Relaxed structures: amorphous Hf53Ti25Sr22 oxide

A learned potential made each cell by melting and quenching, and DFT then relaxed it at 0 K.

A cell of the glass, with its volume free (Hf19O64Sr8Ti9), relaxed in r2SCAN+rVV10:
100
Lattice="10.9407 0 0 0 10.9407 0 0 0 10.9407" pbc="T T T"
O 8.456 4.53 0.142
O 0.706 8.953 0.407
Hf 10.531 10.723 0.519
O 0.227 3.986 0.738
O 5.149 5.065 0.796
O 4.016 8.053 0.794
O 2.23 10.873 0.892
O 2.58 2.508 0.993
O 6.504 9.029 1.109
Sr 6.681 1.099 1.189
Hf 8.282 7.9 1.221
Ti 9.75 4.918 1.332
O 9.999 6.697 1.417
Ti 3.245 0.998 2.034
O 10.68 0.913 2.107
O 6.814 3.572 2.105
O 9.307 9.545 2.084
Ti 4.847 9.058 2.214
O 4.793 10.858 2.191
O 3.036 4.819 2.309
Ti 5.055 4.261 2.433
O 7.562 6.803 2.683
O 4.491 2.405 2.841
Sr 0.887 2.918 2.928
Sr 0.769 7.869 2.87
O 9.607 4.176 3.104
O 3.117 9.059 3.066
O 8.028 1.294 3.245
Hf 9.565 0.012 3.514
O 2.359 0.984 3.596
Hf 7.904 3.212 3.712
O 5.099 5.572 3.653
O 0.924 5.212 3.861
O 5.444 8.44 3.948
Ti 2.752 5.177 4.026
Hf 6.759 6.696 4.447
O 0.052 9.696 4.37
O 10.702 1.455 4.709
O 6.107 3.257 4.65
O 2.77 6.939 4.652
Ti 3.624 8.465 4.734
O 10.362 7.218 4.757
Ti 4.585 2.215 4.865
O 3.138 3.604 4.904
O 7.992 5.106 4.927
Hf 10.16 5.337 5.121
Hf 1.403 0.185 5.212
O 4.898 0.561 5.272
O 8.739 10.524 5.446
O 7.885 7.975 5.518
O 8.405 2.869 5.84
O 2.367 9.434 5.781
Hf 9.835 8.732 5.992
O 5.797 5.707 6.203
Sr 6.467 9.797 6.242
Hf 9.543 1.321 6.438
Hf 6.747 3.958 6.545
O 0.627 4.715 6.455
O 4.388 8.261 6.531
O 2.201 1.257 6.675
O 0.034 10.683 6.797
O 5.147 2.837 6.915
O 9.571 6.073 7.04
Sr 2.718 3.618 7.301
O 0.491 8.019 7.417
O 2.693 6.324 7.504
Hf 2.518 8.441 7.598
Hf 4.796 6.53 7.72
O 10.701 2.213 7.793
O 8.224 0.966 7.934
O 8.942 8.696 7.922
Hf 0.617 5.932 8.025
O 6.44 7.56 8.251
Hf 1.093 0.786 8.373
O 7.512 4.754 8.384
Hf 8.292 6.73 8.475
O 2.44 10.128 8.727
Sr 4.886 1.155 8.817
O 6.575 10.043 8.986
O 4.852 5.112 9.114
O 4.05 7.993 9.135
Hf 8.515 10.349 9.117
O 2.565 2.077 9.201
O 10.729 10.299 9.288
O 1.402 4.538 9.351
O 10.126 6.635 9.458
Sr 9.117 2.737 9.583
O 1.659 7.642 9.573
Ti 10.854 8.372 9.63
Hf 5.752 8.583 10.089
O 6.382 2.634 10.164
O 0.33 1.537 10.345
Hf 6.471 4.566 10.343
Ti 1.521 2.913 10.518
O 7.309 6.968 10.494
O 4.565 10.28 10.48
O 9.199 8.907 10.553
Hf 2.783 9.352 10.639
O 8.728 0.562 10.785
Sr 3.079 5.845 10.85

A cell of the glass, with its volume free (Hf19O64Sr8Ti9), relaxed in r2SCAN+rVV10:
100
Lattice="11.1076 0 0 0 11.1076 0 0 0 11.1076" pbc="T T T"
Hf 6.472 6.189 0.014
Hf 3.563 8.832 -0.001
O 7.744 9.996 0.026
O 5.506 7.989 0.342
O 10.639 3.373 0.444
O 1.488 8.497 0.441
O 2.715 10.768 0.575
O 5.426 4.445 0.699
Ti 9.344 9.558 0.92
O 10.354 10.937 1.229
O 1.067 6.266 1.384
Sr 6.48 0.131 1.619
O 2.701 3.927 1.591
O 3.702 6.363 1.564
O 4.25 1.322 1.742
Hf 0.968 2.769 1.691
Sr 9.789 5.573 1.724
O 10.232 8.14 1.927
O 6.862 6.469 1.959
Ti 0.892 8.105 2.196
O 3.978 9.107 2.164
Hf 5.201 7.428 2.521
O 8.277 9.821 2.61
Hf 2.91 11.017 2.568
O 7.296 2.016 2.815
Sr 5.307 3.354 2.781
Hf 2.294 5.504 2.996
O 1.664 1.461 3.096
O 0.641 4.226 3.092
O 1.396 9.722 3.124
O 10.365 2.199 3.384
O 8.472 4.565 3.403
Ti 8.61 2.852 3.681
O 1.479 7.162 3.758
Sr 10.389 10.897 3.758
O 4.186 6.173 3.981
O 6.014 8.368 4.127
Ti 7.779 9.016 4.176
O 4.065 11.102 4.202
O 8.868 7.738 4.484
Hf 0.826 2.85 4.733
O 2.447 4.269 4.801
Sr 3.256 8.576 4.883
O 5.883 4.183 5.075
Sr 7.729 5.883 5.404
O 8.296 10.351 5.374
O 8.257 2.747 5.486
Hf 4.145 5.08 5.762
Hf 3.977 0.805 5.949
O 1.979 1.353 5.871
O 10.815 3.997 5.88
O 10.618 1.429 6.03
O 6.023 1.029 6.104
O 4.227 2.866 6.407
O 3.035 6.88 6.533
Hf 6.491 2.968 6.616
O 3.647 10.123 6.739
O 5.512 6.08 6.939
Sr 0.84 5.826 6.987
Hf 7.549 11.071 7.075
Hf 9.547 2.971 7.174
Ti 0.695 0.955 7.307
O 8.036 4.417 7.431
O 9.518 6.98 7.587
O 0.248 10.316 7.718
O 8.007 1.73 7.774
O 3.221 4.785 7.799
O 1.773 2.549 8.195
Ti 3.583 3.038 8.221
Hf 4.14 6.711 8.243
O 6.053 10.496 8.221
O 8.346 9.586 8.286
O 5.647 3.241 8.418
Hf 10.207 8.723 8.404
O 10.372 4.323 8.545
Ti 4.118 10.244 8.513
O 3.825 1.017 8.588
O 10.637 1.717 8.629
O 0.759 7.535 8.789
O 4.911 8.42 8.891
Hf 8.841 5.669 8.969
O 2.683 9.647 9.384
O 7.561 7.234 9.721
Hf 6.742 9.181 9.658
Hf 0.482 3.224 9.79
O 5.034 5.579 9.761
O 1.544 4.935 10.124
O 3.865 3.208 10.152
Ti 5.988 3.468 10.225
O 2.976 6.959 10.164
O 7.601 4.588 10.321
O 10.126 9.076 10.323
O 10.207 6.227 10.43
Sr 0.727 10.796 10.396
Ti 0.89 6.821 10.472
O 4.93 10.427 10.539
Hf 3.901 1.193 10.876
O 5.963 1.825 10.865
O 1.708 1.954 10.997
Hf 3.417 5.099 11.083

A cell of the glass, with its volume free (Hf19O64Sr8Ti9), relaxed in r2SCAN+rVV10:
100
Lattice="11.0805 0 0 0 11.0805 0 0 0 11.0805" pbc="T T T"
O 8.686 0.852 0.078
Hf 3.739 10.422 0.342
O 6.444 1.877 0.488
O 8.649 3.669 0.498
O 3.289 6.083 0.78
Hf 10.607 4.09 0.925
Hf 9.314 7.647 0.947
O 2.068 9.459 0.883
O 7.771 9.022 1.031
O 0.328 7.639 1.326
O 1.435 3.264 1.398
O 7.969 6.096 1.358
O 2.925 1.016 1.537
O 10.303 2.227 1.709
O 4.762 3.291 1.698
Hf 3.102 4.36 1.666
Hf 8.257 2.014 1.79
O 5.062 10.531 1.787
Hf 0.928 1.179 2.072
Sr 4.978 7.246 2.537
O 10.421 5.088 2.6
Hf 4.719 1.326 2.679
Ti 1.187 8.611 2.658
O 0.535 10.43 2.911
O 6.656 1.553 3.085
O 8.99 7.687 3.054
O 2.838 8.287 3.118
Hf 8.47 5.492 3.232
O 8.441 3.475 3.332
O 9.005 0.844 3.417
O 3.625 5.137 3.429
Sr 7.162 10.05 3.469
O 6.443 5.392 3.678
O 0.805 1.751 3.951
O 4.261 2.663 4.199
O 0.418 8.074 4.319
O 4.439 0.149 4.358
Ti 5.088 4.449 4.471
Hf 10.596 0.235 4.608
O 5.766 8.302 4.621
Ti 9.694 7.913 4.723
Sr 0.006 3.94 4.921
Hf 8.095 2.284 4.96
O 9.545 5.98 4.952
O 9.347 9.724 4.962
Sr 2.957 9.53 5.164
O 6.291 3.153 5.492
O 7.077 0.613 5.588
Hf 5.212 1.398 5.691
O 9.827 1.614 5.831
O 4.857 5.537 5.922
O 8.115 7.672 5.993
O 0.73 10.582 6.109
O 8.757 3.965 6.18
Hf 5.992 7.372 6.34
Ti 8.766 5.856 6.817
O 4.006 8.119 6.872
O 3.996 2.526 7.005
Sr 2.763 5.93 7.099
Sr 8.238 10.13 7.103
O 0.696 4.607 7.332
O 7.06 5.97 7.431
O 5.212 0.227 7.522
O 2.929 10.707 7.533
O 10.149 6.818 7.623
Sr 6.096 3.899 7.822
Ti 1.018 10.937 7.839
Sr 9.924 2.65 8.024
O 6.28 8.643 8.047
Ti 3.73 1.286 8.255
Hf 4.45 9.475 8.274
O 1.647 1.688 8.369
O 7.682 1.876 8.416
O 10.299 0.289 8.543
O 9.031 4.794 8.763
O 0.947 9.463 8.832
Hf 11.024 5.553 8.907
O 4.3 5.901 8.883
O 5.179 2.071 9.369
O 8.083 10.234 9.504
O 1.573 6.672 9.577
Hf 6.939 0.861 9.838
O 3.324 8.714 9.872
O 0.32 3.668 10.031
O 3.175 0.7 10.059
O 8.219 7.282 10.138
O 5.447 10.303 10.075
Hf 1.732 2.23 10.337
O 6.198 4.508 10.331
Ti 3.863 6.835 10.26
Hf 6.915 8.736 10.345
Ti 9.925 10.897 10.266
Hf 8.057 5.284 10.467
Hf 1.144 8.429 10.51
O 3.32 3.488 10.686
O 10.273 9.16 10.801
Ti 5.198 3.138 10.904
O 10.155 5.868 10.931
O 0.448 0.758 11.03
O 5.378 7.571 11.023

A cell of the glass, with its volume free (Hf19O64Sr8Ti9), relaxed in r2SCAN+rVV10:
100
Lattice="10.98 0 0 0 10.98 0 0 0 10.98" pbc="T T T"
O 5.631 4.074 0.029
Sr 2.531 3.675 0.154
Sr 4.217 7.136 0.225
O 1.573 10.75 0.184
O 9.126 5.177 0.305
O 1.225 5.655 0.541
O 10.789 7.966 0.543
Ti 0.221 0.814 0.747
O 7.85 2.919 0.731
O 9.767 10.642 0.847
O 5.383 9.166 0.892
Hf 7.17 5.039 0.997
O 6.556 0.415 1.066
O 0.116 2.776 1.103
O 2.22 8.314 1.123
O 4.309 2.053 1.151
O 5.989 6.626 1.801
Sr 3.34 10.469 1.868
Hf 1.33 6.8 2.116
O 8.004 8.406 2.117
Hf 9.776 8.928 2.09
O 5.86 4.061 2.514
O 3.276 5.768 2.524
O 0.612 0.843 2.604
O 8.17 5.373 2.735
Sr 8.03 1.007 2.797
Hf 6.157 8.632 2.796
Hf 4.418 2.546 3.084
O 2.422 3.168 3.098
Hf 0.343 2.878 3.208
O 10.596 7.432 3.195
O 4.169 8.477 3.196
O 0.614 4.957 3.318
Hf 5.24 5.751 3.442
O 9.3 2.935 3.58
O 4.023 0.753 3.835
O 9.712 10.171 3.756
O 6.612 10.235 3.956
Ti 8.253 4.378 4.129
O 1.934 9.761 4.055
O 1.766 6.991 4.227
O 6.176 2.117 4.309
Hf 2.488 4.95 4.329
O 6.252 7.397 4.461
Hf 0.446 10.93 4.508
O 4.26 3.949 4.649
O 6.563 5 4.931
Ti 10.956 6.387 4.86
Hf 3.128 8.406 4.878
O 0.587 1.875 5.021
O 9.432 5.353 5.082
O 3.985 6.376 5.126
Hf 5.423 0.282 5.26
Ti 5.836 3.355 5.79
Sr 8.307 9.213 5.754
O 1.145 5.15 5.876
O 4.51 9.541 5.932
Ti 5.741 6.537 6.226
O 7.6 3.132 6.334
O 10.568 7.51 6.253
O 0.193 10.215 6.39
O 6.915 0.168 6.634
O 4.868 1.932 6.61
O 2.182 8.425 6.924
O 7.244 7.217 7.008
O 5.417 4.791 7.094
Sr 9.374 4.835 7.414
O 4.6 7.229 7.496
Ti 0.339 8.755 7.495
O 3.234 0.058 7.79
O 9.371 0.839 7.815
Sr 0.875 1.241 7.829
Hf 7.613 1.687 7.83
Sr 2.39 6.037 7.786
Hf 4.04 9.169 7.964
O 9.093 9.095 8.087
Ti 4.165 1.488 8.45
O 2.826 2.496 8.931
O 5.784 2.659 8.907
O 8.408 3.293 8.95
Hf 7.629 7.808 8.933
O 9.149 6.569 8.993
O 5.814 9.075 8.983
Hf 5.491 4.777 9.133
O 0.788 7.467 9.083
O 0.341 9.942 9.085
O 10.947 4.396 9.412
Hf 9.293 10.599 9.482
O 3.71 5.307 9.604
O 3.011 8.707 9.647
O 7.494 0.685 9.671
O 4.901 0.482 9.94
O 6.611 6.242 9.994
O 10.439 1.405 10.073
Hf 10.611 6.208 10.305
Ti 1.396 8.908 10.426
O 7.946 9.221 10.412
Hf 9.576 3.272 10.544
Ti 6.267 10.159 10.603
Hf 6.047 2.045 10.954

A cell of the glass, with its volume free (Hf19O64Sr8Ti9), relaxed in r2SCAN+rVV10:
100
Lattice="10.9639 0 0 0 10.9639 0 0 0 10.9639" pbc="T T T"
O 2.774 7.452 0.008
O 8.137 0.234 0.197
Hf 10.83 4.68 0.22
Hf 4.876 7.439 0.172
Ti 10.591 7.775 0.258
O 3.137 10.015 0.292
Hf 10.036 1.417 0.563
O 1.103 0.954 0.76
O 5.029 0.533 1.019
O 6.085 8.867 1.036
O 1.699 4.993 1.058
O 4.29 5.708 1.096
O 8.534 2.522 1.301
Hf 6.817 1.612 1.436
O 10.894 3.102 1.414
O 10.075 6.256 1.368
Hf 7.968 9.58 1.409
Hf 1.318 10.145 1.51
O 5.441 3.298 1.795
O 0.784 8.054 1.843
O 10.166 10.653 1.846
Sr 2.419 2.675 1.991
Hf 2.527 6.446 2.037
Ti 4.487 9.966 2.083
O 3.896 8.064 2.216
O 7.464 0.033 2.696
O 2.83 10.772 2.662
O 8.978 8.679 2.976
Hf 10.364 7.198 3.325
Sr 9.194 3.361 3.381
O 6.992 2.366 3.519
Ti 5.545 3.415 3.604
O 3.453 5.295 3.665
O 5.113 9.809 3.734
O 1.215 6.373 3.751
Ti 9.906 10.433 3.796
O 9.239 5.645 3.868
O 0.465 9.574 4.085
O 4.405 2.127 4.224
O 10.456 1.302 4.258
O 6.248 4.939 4.33
Sr 5.12 7.161 4.263
O 2.063 2.869 4.533
Sr 2.877 10.17 4.871
Sr 6.628 0.444 5.002
Hf 1.994 4.928 5.05
O 0.064 4.186 5.151
O 8.877 10.127 5.292
Ti 0.542 2.243 5.426
O 10.027 7.414 5.394
Ti 9.515 5.431 5.719
O 8.482 3.942 5.931
Hf 3.658 2.134 6.129
Hf 8.312 8.376 6.235
O 4.5 0.242 6.295
O 7.764 6.433 6.33
O 1.73 1.054 6.359
O 5.602 2.947 6.419
Hf 6.539 4.758 6.358
O 4.938 6 6.494
O 3.666 8.536 6.462
O 1.782 6.254 6.584
Sr 0.554 8.779 6.676
O 2.67 3.774 6.854
O 6.626 9.322 6.861
O 10.65 2.414 7.088
O 10.201 5.318 7.551
Hf 3.584 6.862 7.615
Hf 4.843 9.827 7.701
O 7.868 1.739 7.898
O 9.191 8.411 7.885
O 10.945 10.521 8.106
Ti 0.581 1.155 8.241
O 4.061 1.946 8.239
O 7.3 4.245 8.207
Hf 9.175 3.302 8.256
Ti 0.904 5.847 8.424
Hf 6.082 2.444 8.496
O 1.681 7.771 8.478
O 3.088 10.237 8.765
O 2.732 5.582 8.942
Sr 8.516 10.579 8.851
Hf 2.868 3.526 8.979
O 4.859 4.21 8.996
O 5.593 0.214 9.101
O 4.56 8.028 9.075
Sr 8.273 6.412 9.212
O 1.954 1.599 9.319
O 0.843 4.156 9.336
O 10.092 1.697 9.512
Ti 2.34 8.834 9.849
O 10.868 6.546 9.9
O 9.224 4.268 10.023
Hf 3.825 0.735 10.128
O 6.425 2.598 10.491
O 6.27 6.112 10.579
O 0.688 9.276 10.607
O 3.633 2.817 10.796
Hf 5.322 4.304 10.944
O 8.953 8.438 10.909

A cell of the glass, with its volume free (Hf19O64Sr8Ti9), relaxed in r2SCAN+rVV10:
100
Lattice="11.0437 0 0 0 11.0437 0 0 0 11.0437" pbc="T T T"
Ti 2.513 0.713 0.189
O 4.549 0.859 0.242
Sr 4.085 3.752 0.507
O 7.337 2.31 0.679
O 7.595 6.421 0.788
O 1.626 10.391 0.966
O 6.235 9.957 1.213
O 2.546 2.078 1.361
O 0.047 2.604 1.366
Hf 7.42 4.379 1.43
O 8.824 11.019 1.478
O 3.165 5.713 1.685
Hf 6.956 0.703 1.759
O 9.865 6.79 1.775
O 5.378 7.546 2.125
Sr 0.728 5.247 2.273
O 5.74 3.731 2.361
Hf 8.089 7.335 2.531
O 9.148 3.814 2.732
Ti 3.63 6.979 2.742
Ti 1.237 1.964 2.777
O 10.718 9.383 2.836
Hf 1.759 9.721 2.915
O 1.731 7.575 3.035
Hf 5.677 9.329 3.07
O 7.339 5.627 3.241
Ti 9.452 10.678 3.216
O 3.686 9.177 3.289
O 7.792 9.337 3.313
O 5.638 0.38 3.471
O 10.532 1.187 3.489
O 2.136 0.514 3.57
O 8.013 1.082 3.6
O 1.528 3.407 3.665
Ti 9.227 2.571 3.954
Hf 5.814 4.494 4.2
O 4.251 5.97 4.234
O 9.05 7.503 4.318
Hf 0.01 7.822 4.436
O 7.485 3.22 4.7
O 0.203 5.918 4.652
O 6.12 8.115 4.858
O 1.21 9.451 4.954
Hf 6.508 1.429 5.132
O 4.993 2.902 5.138
O 9.485 10.28 5.156
Sr 8.925 5.333 5.265
Sr 3.641 10.619 5.476
O 10.058 3.171 5.562
Hf 7.989 8.856 5.581
Sr 1.607 4.451 5.823
O 6.641 10.438 5.824
O 6.459 5.457 5.903
Hf 4.835 6.947 6.014
O 10.45 8.219 6.397
O 3.613 8.335 6.457
Hf 0.086 10.226 6.533
O 7.954 1.42 6.795
O 2.559 2.485 6.753
O 3.862 5.055 6.832
O 8.134 7.177 6.837
O 5.297 1.13 6.862
O 1.989 10.764 7.106
Hf 4.466 3.077 7.163
O 10.966 1.071 7.392
Hf 9.532 2.468 7.408
O 8.187 9.664 7.692
Ti 6.819 10.955 7.671
Hf 7.065 5.658 7.875
O 8.471 4.111 8.039
O 1.919 6.399 8.013
O 5.387 6.751 8.047
Hf 1.859 1.363 8.22
O 5.974 3.875 8.281
Hf 9.464 8.054 8.306
O 0.325 3.611 8.5
Sr 2.406 8.817 8.531
O 10.975 9.52 8.452
Ti 3.61 5.976 8.703
O 5.525 10.088 8.729
O 10.492 6.369 8.877
O 3.833 2.171 8.954
Ti 0.938 5.245 9.114
O 6.595 1.245 9.215
O 7.951 6.751 9.316
Ti 4.795 0.643 9.524
O 9.288 1.983 9.51
O 2.945 10.981 9.499
O 2.75 4.655 9.622
Hf 7.375 3.08 9.699
O 3.701 7.275 9.911
O 1.052 1.511 10.167
O 9.524 8.364 10.393
Sr 5.97 7.995 10.483
Hf 10.636 3.077 10.609
Sr 10.314 10.592 10.638
O 6.28 4.413 10.753
Hf 9.437 6.387 10.81
O 8.9 4.248 10.879
O 0.285 5.073 10.877
